Relaxed structures from a DFT study of these cases:
- Fe on Ga's site with added H near the interface of amorphous Al2O3 on amorphous InGaZnO4
- Fe on Ga's site near the interface of amorphous Al2O3 on amorphous InGaZnO4

They can include metastable forms and reference structures, such as a clean host or a free molecule. Learned potentials proposed many of the starting structures, and made any amorphous part.

A periodic cell (Al52FeGa19HIn20O158Zn20, charge -2, net moment 2 μB), relaxed in r2SCAN:
271
Lattice="11 0 0 0 11 0 0 0 25.6374" pbc="T T T"
O 7.584 9.485 0.195
O 0.3 9.916 0.198
Ga 8.293 3.752 0.298
In 2.565 3.949 0.485
O 5.703 7.174 0.62
Zn 6.973 0.256 0.706
Zn 3.569 0.548 0.702
In 9.422 9.095 1.044
Ga 5.689 5.291 1.065
O 8.956 5.335 1.052
In 3.577 7.521 1.08
O 1.391 7.72 1.107
O 5.84 3.227 1.151
In 10.944 6.144 1.16
O 3.835 5.391 1.28
O 3.064 2.209 1.639
O 9.085 2.669 1.585
Zn 10.989 2.887 1.638
O 3.34 9.812 1.587
O 0.394 0.961 1.72
Zn 1.462 9.641 1.834
O 0.934 4.475 2.145
O 5.799 0.296 2.322
O 8.779 10.617 2.429
O 9.634 7.533 2.511
Ga 5.796 2.125 2.564
O 6.399 5.543 2.838
Zn 8.444 5.809 2.932
Ga 10.359 0.3 3.082
O 4.295 7.701 3.075
Ga 2.822 2.033 3.443
Zn 8.86 2.878 3.499
O 0.386 9.724 3.477
In 4.254 9.89 3.5
O 1.063 6.737 3.655
O 7.169 2.094 3.791
O 4.581 2.696 3.863
Ga 1.331 4.896 3.941
Zn 4.991 4.709 3.979
Ga 10.719 7.967 3.956
In 7.376 10.927 4.128
O 2.861 0.365 4.165
O 9.372 4.561 4.229
O 1.596 3.031 4.335
Zn 2.882 7.129 4.283
In 6.051 7.325 4.271
O 6.031 9.383 4.42
O 10.102 1.471 4.471
O 3.197 5.198 4.536
O 7.942 6.91 5.005
O 2.968 8.844 5.132
Zn 1.561 10.149 5.055
Ga 5.668 2.434 5.491
O 6.171 4.225 5.519
O 8.768 10.091 5.489
Zn 0.07 3.021 5.623
O 10.666 8.153 5.747
O 6.455 0.854 5.858
O 0.835 4.972 5.867
In 8.296 4.995 5.955
O 5.042 6.827 6.088
In 2.749 4.113 6.377
In 9.786 0.576 6.503
O 4.057 2.372 6.524
In 8.672 8.271 6.616
Zn 0.292 6.592 6.746
O 0.857 10.755 6.784
In 3.94 8.335 6.932
Zn 2.656 0.975 7.008
O 9.662 2.692 6.972
O 1.42 2.58 7.137
O 4.124 10.457 7.273
Zn 5.654 5.429 7.353
O 9.41 6.322 7.365
O 1.782 7.717 7.629
In 6.332 10.881 7.657
O 7.411 4.485 7.792
O 6.962 8.856 7.779
O 3.99 4.546 8.015
Ga 0.851 9.314 7.995
O 8.377 0.481 8.085
O 6.016 1.917 8.516
In 8.056 2.6 8.49
Ga 4.34 2.736 8.473
O 10.139 8.973 8.59
In 0.204 3.081 8.778
O 3.2 1.261 9.049
Zn 8.534 5.575 9.004
O 4.172 8.401 9.054
Ga 3.817 10.335 9.14
O 5.939 6.187 9.226
Zn 2.385 7.405 9.509
O 1.952 9.868 9.467
O 10.7 1.179 9.597
O 9.436 3.877 9.609
In 6.328 8.221 9.699
O 5.506 10.564 9.936
Zn 1.453 0.678 10.024
O 1.734 3.8 9.989
In 9.086 10.858 10.043
Ga 10.076 7.898 10.16
O 4.606 3.348 10.339
Ga 4.793 5.25 10.308
O 8.4 7.058 10.266
O 0.585 6.89 10.368
Zn 5.969 1.542 10.533
O 7.924 1.671 10.547
O 3.231 6.21 10.73
Ga 2.933 2.925 11.168
H 2.666 9.727 11.182
O 10.011 9.352 11.343
In 9.239 2.849 11.616
In 1.339 5.293 11.576
O 2.144 1.342 11.684
O 5.912 8.55 11.929
O 3.259 9.528 11.929
O 5.593 5.808 11.96
Zn 7.615 6.223 11.953
Fe 4.297 7.419 12.022
Zn 5.182 10.384 12.137
O 0.002 3.692 12.156
O 5.171 1.292 12.284
O 8.217 4.49 12.441
O 2.914 4.125 12.541
O 10.127 1.152 12.815
Ga 0.963 1.258 13.083
Ga 9.801 8.883 13.096
O 8.292 7.723 13.215
Zn 4.434 4.873 13.352
Ga 2.229 9.078 13.449
O 3.175 7.401 13.532
O 0.528 8.215 13.514
Ga 5.928 2.034 13.741
O 0.716 5.521 13.707
Ga 6.67 8.433 13.727
O 7.773 2.163 13.877
Al 0.029 3.944 13.902
O 6.282 10.195 14.05
O 1.48 10.74 13.991
O 5.905 3.847 14.072
Al 7.801 4.022 14.081
O 1.021 2.568 14.363
O 9.495 9.901 14.582
Al 0.672 6.903 14.702
In 9.312 1.027 14.801
O 9.516 3.826 14.856
O 7.502 5.545 15.054
O 5.748 7.591 15.214
O 3.11 9.23 15.182
O 4.138 5.683 15.312
Al 3.655 7.493 15.329
O 5.324 1.427 15.424
O 10.217 7.179 15.646
Al 1.937 10.43 15.721
Al 6.206 10.903 15.658
Al 5.843 5.639 15.79
O 1.993 6.753 15.821
O 3.084 3.379 15.873
Al 9.839 8.936 16.031
Al 1.409 2.513 16.126
Al 2.511 5.034 16.122
Al 8.644 6.46 16.088
O 7.845 0.253 16.245
O 2.256 0.993 16.349
O 0.72 4.244 16.409
O 8.205 8.223 16.378
O 0.449 9.648 16.423
O 10.547 1.849 16.462
Al 4.6 2.728 16.453
Al 9.857 3.552 16.685
O 5.738 4.081 16.8
O 5.54 9.737 16.791
Al 6.514 8.195 16.917
O 8.072 2.766 17.222
O 8.93 5.102 17.218
O 3.998 7.653 17.305
O 6.67 6.367 17.351
Al 7.287 4.279 17.624
O 2.721 10.143 17.733
Al 7.905 1.117 17.781
Al 4.2 9.305 17.844
O 2.625 5.197 17.897
O 4.291 1.908 17.97
O 1.541 2.525 18.134
Al 0.974 9.554 18.135
Al 2.63 1.03 18.192
Al 2.764 6.871 18.338
O 10.281 3.462 18.536
Al 1.138 4.307 18.493
O 1.385 7.915 18.578
O 10.201 9.064 18.63
O 6.488 0.508 18.658
Al 10.888 1.773 18.708
O 6.751 8.48 18.706
O 9.324 0.79 18.777
O 0.102 5.728 18.847
O 0.859 0.18 18.876
Al 7.204 6.765 19.133
Al 9.459 5.011 19.217
O 7.461 4.701 19.333
O 8.936 6.799 19.344
Al 10.693 7.402 19.281
Al 5.117 1.474 19.498
O 4.563 9.327 19.633
Al 9.485 10.285 19.687
Al 6.388 9.943 19.792
O 3.336 0.846 19.929
O 3.467 6.754 19.965
O 1.841 4.261 20.305
O 5.95 6.364 20.331
O 0.43 1.89 20.503
O 5.991 2.771 20.457
O 7.992 10.156 20.524
Al 4.859 7.743 20.747
Al 0.973 0.179 20.757
Al 6.153 4.598 20.769
O 2.045 9.723 20.843
O 5.578 0.319 20.894
O 9.778 4.685 20.949
Al 2.943 5.454 21.024
O 0.11 7.434 21.006
Al 3.748 10.408 20.977
O 10.433 10.37 21.124
Al 1.309 3.02 21.447
O 6.219 8.743 21.46
O 4.372 4.546 21.598
Al 6.6 1.633 21.821
Al 0.077 5.752 21.82
Al 1.662 8.148 21.771
O 3.635 8.295 21.999
Al 7.591 9.598 22.15
O 8.262 2.324 22.24
O 1.858 6.277 22.155
O 7.183 4.844 22.283
Al 8.861 4.181 22.383
O 2.693 2.448 22.473
O 1.024 0.421 22.568
O 0.478 3.992 22.636
O 3.874 10.928 22.773
Al 4.142 3.361 22.898
Al 10.611 10.223 22.902
O 6.99 0.089 23.014
O 9.06 9.062 23.002
O 5.609 2.389 23.115
O 9.792 5.924 23.089
Al 2.485 0.864 23.318
O 0.763 8.822 23.267
O 5.023 6.435 23.531
Al 4.155 7.91 23.624
Al 6.572 5.753 23.689
Al 9.284 7.445 23.765
Al 5.355 10.825 23.758
Al 8.71 1.719 23.866
O 9.998 0.528 24.183
O 9.318 3.535 24.173
O 7.577 7.154 24.176
O 5.374 9.114 24.241
Al 0.099 3.947 24.322
O 4.051 3.474 24.662
O 2.841 8.045 24.75
O 2.171 0.568 24.98
Al 5.712 2.646 25.009
Al 1.054 8.382 25.005
O 6.682 4.593 25.061
O 5.202 0.816 25.226
O 7.506 1.956 25.166
O 0.992 5.165 25.194
O 10.269 7.661 25.221
Al 6.574 8.22 25.197
O 0.577 2.583 25.327
Al 0.456 0.751 25.499

A periodic cell (Al52FeGa19HIn20O158Zn20, charge -2, net moment 4 μB), relaxed in r2SCAN:
271
Lattice="11 0 0 0 11 0 0 0 25.6374" pbc="T T T"
O 7.582 9.489 0.183
O 0.295 9.918 0.193
Ga 8.289 3.759 0.297
In 2.557 3.947 0.487
O 5.697 7.179 0.612
Zn 6.987 0.263 0.71
Zn 3.565 0.547 0.696
In 9.418 9.096 1.032
O 5.829 3.228 1.143
Ga 5.682 5.294 1.057
O 8.958 5.339 1.054
In 3.573 7.524 1.071
O 1.388 7.724 1.104
In 10.946 6.146 1.172
O 3.828 5.395 1.269
O 3.067 2.206 1.639
O 9.076 2.67 1.581
Zn 10.979 2.888 1.638
O 3.333 9.815 1.584
O 0.39 0.962 1.712
Zn 1.455 9.644 1.832
O 0.937 4.466 2.143
O 5.799 0.295 2.32
O 8.768 10.627 2.402
O 9.629 7.545 2.5
Ga 5.777 2.126 2.553
O 6.389 5.544 2.824
Zn 8.437 5.815 2.933
Ga 10.348 0.3 3.068
O 4.287 7.703 3.066
Ga 2.819 2.029 3.443
Zn 8.853 2.88 3.499
O 0.375 9.726 3.472
In 4.242 9.887 3.499
O 1.037 6.723 3.641
O 7.152 2.104 3.782
O 4.576 2.693 3.864
Zn 4.981 4.709 3.966
Ga 1.312 4.883 3.951
Ga 10.707 7.969 3.955
In 7.366 10.931 4.114
O 2.86 0.364 4.175
O 9.386 4.563 4.212
O 1.59 3.021 4.332
Zn 2.86 7.119 4.253
In 6.04 7.326 4.261
O 6.014 9.391 4.437
O 10.091 1.473 4.454
O 3.189 5.196 4.53
O 7.942 6.892 4.963
O 2.939 8.83 5.111
Zn 1.547 10.15 5.057
Ga 5.704 2.442 5.476
O 6.177 4.242 5.497
O 8.758 10.073 5.456
Zn 0.097 2.997 5.641
O 10.655 8.145 5.749
O 6.544 0.893 5.891
O 0.84 4.964 5.878
In 8.312 4.985 5.944
O 5.055 6.83 6.086
In 2.773 4.114 6.387
In 9.793 0.553 6.468
O 4.109 2.373 6.537
In 8.643 8.248 6.568
Zn 0.28 6.585 6.754
O 0.871 10.756 6.793
In 3.9 8.313 6.909
Zn 2.7 0.972 6.994
O 9.689 2.672 6.98
O 1.463 2.581 7.151
Zn 5.665 5.41 7.326
O 4.157 10.431 7.256
O 9.394 6.332 7.381
O 1.75 7.719 7.649
In 6.364 10.849 7.644
O 7.416 4.444 7.767
O 7.029 8.848 7.836
O 4.012 4.538 8.032
Ga 0.866 9.338 8.028
O 8.429 0.433 8.11
In 8.08 2.568 8.477
Ga 4.389 2.727 8.489
O 6.056 1.879 8.57
O 10.156 9.074 8.7
In 0.22 3.132 8.768
O 3.275 1.233 9.039
Zn 8.486 5.557 9.003
O 4.162 8.365 9.03
Ga 3.862 10.303 9.126
O 5.962 6.139 9.214
Zn 2.368 7.404 9.52
O 1.991 9.874 9.49
O 10.822 1.234 9.616
O 9.406 3.85 9.624
In 6.274 8.166 9.689
O 5.569 10.476 9.926
Zn 1.576 0.726 10.012
O 1.742 3.825 10.007
In 9.3 10.885 9.969
Ga 10.039 7.885 10.185
Ga 4.782 5.237 10.29
O 8.366 7.053 10.269
O 4.612 3.347 10.354
O 0.569 6.929 10.422
Zn 6.044 1.442 10.537
O 8.015 1.512 10.573
O 3.228 6.214 10.734
Ga 2.949 2.96 11.192
H 2.691 9.723 11.165
O 9.789 9.364 11.348
In 9.236 2.824 11.627
In 1.328 5.303 11.594
O 2.193 1.366 11.712
O 5.589 5.798 11.949
O 3.267 9.526 11.929
Zn 7.604 6.207 11.957
Fe 4.297 7.398 12.029
O 5.915 8.526 11.955
O 10.995 3.687 12.164
Zn 5.176 10.353 12.176
O 5.215 1.261 12.268
O 8.207 4.47 12.441
O 2.905 4.15 12.569
O 10.145 1.133 12.819
Ga 0.977 1.277 13.08
Ga 9.761 8.891 13.123
O 8.289 7.694 13.253
Zn 4.447 4.874 13.357
Ga 2.222 9.09 13.44
O 3.149 7.409 13.53
O 0.503 8.236 13.48
Ga 5.938 2.015 13.734
O 0.685 5.536 13.706
Ga 6.666 8.415 13.748
O 7.784 2.153 13.878
Al 0.017 3.952 13.908
O 1.484 10.751 13.988
O 5.903 3.825 14.063
Al 7.79 4.016 14.085
O 6.287 10.182 14.063
O 1.009 2.577 14.371
O 9.485 9.902 14.613
Al 0.666 6.928 14.685
In 9.323 1.026 14.808
O 9.505 3.836 14.864
O 7.483 5.541 15.06
O 5.737 7.589 15.229
O 3.111 9.238 15.178
O 4.129 5.689 15.311
Al 3.641 7.498 15.327
O 5.321 1.421 15.418
O 10.221 7.194 15.644
Al 1.94 10.439 15.717
Al 6.208 10.902 15.667
Al 5.829 5.654 15.81
O 1.981 6.761 15.812
O 3.078 3.386 15.874
Al 1.404 2.522 16.13
Al 2.501 5.042 16.119
Al 8.651 6.459 16.064
Al 9.834 8.942 16.068
O 7.843 0.26 16.253
O 2.252 1.001 16.349
Al 4.596 2.73 16.444
O 0.713 4.251 16.41
O 8.197 8.211 16.384
O 0.456 9.654 16.418
O 10.543 1.856 16.471
Al 9.848 3.56 16.689
O 5.73 4.083 16.797
O 5.54 9.737 16.798
Al 6.509 8.193 16.928
O 8.066 2.779 17.225
O 8.923 5.116 17.216
O 3.984 7.659 17.304
O 6.644 6.365 17.369
Al 7.278 4.294 17.622
O 2.72 10.153 17.732
Al 7.9 1.129 17.785
Al 4.195 9.309 17.846
O 2.617 5.207 17.894
O 4.289 1.913 17.965
O 1.537 2.532 18.134
Al 0.977 9.563 18.129
Al 2.629 1.039 18.19
Al 2.755 6.878 18.341
O 10.276 3.471 18.537
Al 1.131 4.315 18.491
O 1.378 7.926 18.58
O 10.186 9.07 18.601
O 6.484 0.515 18.658
Al 10.883 1.78 18.704
O 6.748 8.482 18.713
O 9.318 0.798 18.778
O 0.095 5.737 18.844
O 0.852 0.184 18.873
Al 7.199 6.767 19.14
Al 9.454 5.019 19.218
O 7.458 4.708 19.335
Al 10.686 7.409 19.277
O 8.931 6.807 19.352
Al 5.114 1.481 19.495
O 4.559 9.333 19.632
Al 9.48 10.288 19.678
Al 6.384 9.949 19.793
O 3.333 0.854 19.925
O 3.463 6.758 19.964
O 1.834 4.268 20.303
O 5.945 6.369 20.339
O 0.424 1.894 20.501
O 5.987 2.776 20.455
O 7.99 10.161 20.521
Al 4.854 7.748 20.748
Al 0.969 0.184 20.753
Al 6.148 4.602 20.771
O 2.044 9.73 20.84
O 5.573 0.325 20.892
O 9.776 4.689 20.948
Al 2.938 5.459 21.023
O 0.107 7.442 21.001
Al 3.746 10.417 20.975
O 10.432 10.364 21.114
Al 1.302 3.026 21.445
O 6.215 8.751 21.459
O 4.366 4.548 21.597
Al 6.596 1.638 21.82
Al 0.073 5.758 21.818
Al 1.659 8.154 21.767
O 3.629 8.298 21.997
Al 7.588 9.604 22.148
O 8.258 2.328 22.238
O 1.853 6.283 22.153
O 7.18 4.846 22.283
Al 8.859 4.186 22.383
O 2.687 2.451 22.468
O 1.017 0.425 22.563
O 0.474 3.998 22.635
O 3.869 10.933 22.77
Al 4.135 3.363 22.897
Al 10.606 10.225 22.896
O 6.986 0.093 23.011
O 9.057 9.067 22.999
O 5.604 2.393 23.113
O 9.787 5.929 23.085
Al 2.479 0.867 23.314
O 0.758 8.826 23.262
O 5.019 6.437 23.527
Al 4.151 7.912 23.62
Al 6.569 5.758 23.687
Al 9.28 7.449 23.762
Al 5.351 10.829 23.756
Al 8.707 1.725 23.864
O 9.993 0.532 24.178
O 9.314 3.54 24.172
O 7.573 7.159 24.171
O 5.367 9.118 24.236
Al 0.096 3.953 24.323
O 4.043 3.474 24.66
O 2.835 8.047 24.744
O 2.166 0.57 24.975
Al 5.705 2.644 25.007
Al 1.048 8.383 25.001
O 6.681 4.601 25.061
O 5.198 0.817 25.225
O 7.501 1.959 25.162
O 0.987 5.171 25.196
O 10.266 7.662 25.217
Al 6.568 8.225 25.191
O 0.575 2.588 25.324
Al 0.452 0.754 25.494

A periodic cell (Al52FeGa19HIn20O158Zn20, charge +1, net moment 1 μB), relaxed in r2SCAN:
271
Lattice="11 0 0 0 11 0 0 0 25.6374" pbc="T T T"
O 7.577 9.489 0.222
O 0.285 9.926 0.244
Ga 8.306 3.76 0.312
In 2.578 3.949 0.496
Zn 6.953 0.261 0.689
Zn 3.556 0.544 0.677
O 5.71 7.194 0.671
In 9.415 9.104 1.046
Ga 5.694 5.303 1.073
O 8.971 5.333 1.106
In 3.577 7.516 1.082
O 1.393 7.729 1.139
O 5.849 3.231 1.177
In 10.951 6.151 1.165
O 3.84 5.386 1.325
O 9.084 2.666 1.609
Zn 10.987 2.9 1.638
O 3.34 9.828 1.608
O 3.086 2.202 1.65
O 0.411 0.978 1.75
Zn 1.463 9.653 1.849
O 0.926 4.478 2.184
O 5.824 0.298 2.362
O 9.635 7.558 2.529
O 8.786 10.623 2.456
Ga 5.782 2.13 2.58
O 6.379 5.553 2.87
Zn 8.437 5.835 2.954
Ga 10.357 0.319 3.092
O 4.263 7.708 3.098
Ga 2.822 2.02 3.442
Zn 8.831 2.895 3.496
O 0.39 9.743 3.503
In 4.251 9.887 3.507
O 1.031 6.721 3.712
O 7.14 2.116 3.843
O 4.573 2.692 3.899
Zn 4.954 4.701 3.95
Ga 1.319 4.882 3.973
Ga 10.722 7.994 3.965
In 7.347 10.933 4.111
O 2.892 0.366 4.194
O 9.346 4.554 4.269
Zn 2.845 7.129 4.284
In 5.997 7.325 4.28
O 1.625 3.017 4.374
O 10.095 1.488 4.5
O 6.011 9.388 4.462
O 3.183 5.198 4.574
O 7.901 6.899 4.964
Zn 1.574 10.186 5.056
O 2.923 8.826 5.166
O 8.749 10.086 5.447
Ga 5.686 2.436 5.507
O 6.129 4.255 5.546
Zn 0.089 2.971 5.641
O 10.626 8.134 5.766
O 6.526 0.886 5.932
O 0.82 4.916 5.914
In 8.243 5.005 5.948
O 5.027 6.836 6.123
In 2.77 4.044 6.37
In 9.743 0.554 6.476
In 8.617 8.262 6.533
O 4.125 2.345 6.612
Zn 0.233 6.545 6.734
O 0.798 10.753 6.751
In 3.829 8.263 6.974
Zn 2.733 0.917 7.09
O 9.71 2.643 7.071
O 1.484 2.518 7.165
Zn 5.601 5.359 7.317
O 4.085 10.36 7.347
O 9.33 6.345 7.368
O 1.682 7.673 7.678
In 6.284 10.836 7.661
O 7.425 4.399 7.786
O 7.015 8.838 7.771
Ga 0.801 9.318 7.941
O 8.377 0.46 8.111
O 3.939 4.525 8.061
In 8.062 2.585 8.559
Ga 4.338 2.716 8.596
O 10.057 9.124 8.593
O 6.023 1.927 8.689
In 0.194 3.034 8.724
Zn 8.442 5.57 8.986
O 3.284 1.157 9.105
O 4.146 8.281 9.104
O 5.92 6.1 9.178
Ga 3.809 10.174 9.264
O 1.892 9.775 9.416
O 10.913 1.158 9.584
Zn 2.149 7.439 9.622
In 6.281 8.145 9.611
O 9.538 4.015 9.725
O 5.659 10.375 9.777
In 9.334 10.924 9.911
Zn 1.641 0.583 10.126
O 1.464 4.025 10.065
Ga 9.844 7.981 10.074
Ga 4.635 5.323 10.223
O 8.217 7.102 10.214
O 0.258 6.881 10.276
O 4.356 3.472 10.418
Zn 6.036 1.225 10.533
O 8.023 1.516 10.526
O 3.178 6.369 10.797
Ga 2.677 3.205 11.218
In 0.03 5.092 11.267
O 9.681 9.403 11.276
O 2.146 1.53 11.702
Fe 4.304 7.596 11.791
O 3.428 9.351 11.779
In 9.032 2.587 11.936
O 5.448 5.988 11.91
Zn 7.5 6.287 11.979
O 5.941 8.52 11.982
O 5.235 1.198 12.239
H 2.669 5.288 12.175
O 10.861 3.358 12.334
O 8.253 4.567 12.4
Zn 5.027 10.311 12.444
O 2.816 4.43 12.639
O 10.094 0.859 12.832
Ga 0.914 1.216 13.029
Ga 9.813 8.986 13.082
O 8.341 7.749 13.206
O 0.571 8.258 13.307
Ga 2.329 9.063 13.267
Zn 4.512 5.067 13.418
O 0.263 5.56 13.406
O 3.463 7.335 13.396
Ga 5.927 2.039 13.673
O 7.803 2.15 13.73
Ga 6.727 8.433 13.771
O 5.933 3.851 13.922
O 1.596 10.716 13.856
Al 0.062 3.937 14.101
Al 7.782 4.087 14.054
O 6.286 10.192 14.081
O 1.02 2.456 14.331
Al 0.601 6.888 14.45
O 9.518 9.876 14.642
In 9.337 0.996 14.856
O 9.42 3.731 14.867
O 7.498 5.588 15.035
O 3.151 9.195 15.044
O 5.801 7.613 15.24
O 4.199 5.695 15.34
Al 3.696 7.489 15.264
O 5.352 1.465 15.366
O 2.002 6.69 15.455
O 10.273 7.189 15.564
Al 2 10.416 15.607
Al 6.195 10.93 15.68
O 3.114 3.395 15.806
O 0.699 4.271 15.947
Al 5.878 5.726 15.872
Al 2.483 5.042 16.016
Al 8.714 6.465 16.026
Al 1.456 2.507 16.067
Al 9.919 8.911 16.084
O 7.833 0.309 16.239
O 2.287 0.977 16.289
Al 4.628 2.765 16.417
O 8.27 8.197 16.395
O 0.537 9.645 16.355
O 10.565 1.858 16.488
Al 9.801 3.535 16.682
O 5.792 4.097 16.754
O 5.564 9.733 16.799
Al 6.593 8.227 16.943
O 8.945 5.128 17.189
O 3.927 7.647 17.247
O 8.093 2.79 17.268
O 6.657 6.393 17.4
Al 7.303 4.311 17.644
O 2.779 10.155 17.689
Al 7.911 1.136 17.804
O 2.496 5.234 17.786
Al 4.222 9.276 17.844
O 4.324 1.939 17.927
O 1.573 2.592 18.025
Al 2.666 1.041 18.133
Al 1.036 9.583 18.072
Al 2.757 6.864 18.345
O 10.354 3.513 18.483
O 10.22 9.092 18.533
Al 10.916 1.781 18.623
Al 1.184 4.304 18.646
O 1.399 7.939 18.55
O 6.494 0.523 18.654
O 6.788 8.508 18.722
O 0.912 0.21 18.811
O 9.352 0.801 18.755
O 0.144 5.743 18.898
Al 9.484 5.045 19.224
Al 7.233 6.79 19.163
O 7.498 4.735 19.346
O 8.972 6.831 19.334
Al 10.723 7.438 19.274
Al 5.132 1.511 19.479
O 4.575 9.324 19.631
Al 9.498 10.284 19.651
Al 6.4 9.964 19.805
O 3.359 0.884 19.881
O 3.491 6.719 19.941
O 1.916 4.237 20.335
O 0.478 1.922 20.426
O 5.977 6.388 20.359
O 6.006 2.799 20.458
O 8.014 10.18 20.519
Al 0.999 0.203 20.708
Al 6.174 4.621 20.799
Al 4.868 7.758 20.754
O 2.087 9.757 20.843
O 5.58 0.346 20.885
O 9.796 4.702 20.95
Al 3.778 10.468 20.948
O 0.128 7.483 21.003
Al 2.973 5.471 21.071
O 10.473 10.364 21.072
Al 1.319 2.998 21.475
O 6.222 8.778 21.465
O 4.402 4.575 21.645
Al 6.612 1.656 21.828
Al 0.074 5.788 21.82
Al 1.68 8.179 21.778
O 3.63 8.237 22.009
Al 7.608 9.62 22.147
O 1.844 6.282 22.157
O 8.279 2.342 22.255
O 7.207 4.857 22.309
Al 8.887 4.193 22.395
O 1.015 0.482 22.523
O 2.714 2.456 22.496
O 0.465 3.98 22.64
O 3.88 10.929 22.763
Al 4.159 3.371 22.924
Al 10.627 10.25 22.866
O 6.998 0.104 23.016
O 9.081 9.084 22.994
O 5.624 2.398 23.134
O 9.803 5.946 23.094
Al 2.484 0.857 23.306
O 0.786 8.87 23.277
O 5.039 6.44 23.615
Al 4.156 7.909 23.642
Al 6.595 5.763 23.715
Al 9.291 7.468 23.768
Al 5.36 10.829 23.751
Al 8.717 1.727 23.877
O 10.017 0.54 24.187
O 9.329 3.548 24.208
O 7.593 7.171 24.202
Al 0.115 3.945 24.333
O 5.368 9.124 24.256
O 4.069 3.479 24.691
O 2.838 8.051 24.772
O 2.156 0.541 24.967
Al 5.723 2.646 25.026
Al 1.054 8.405 25.017
O 6.704 4.612 25.103
O 5.207 0.813 25.239
O 7.514 1.96 25.185
O 1.004 5.161 25.22
O 10.278 7.674 25.232
Al 6.565 8.224 25.21
O 0.599 2.588 25.352
Al 0.452 0.755 25.507
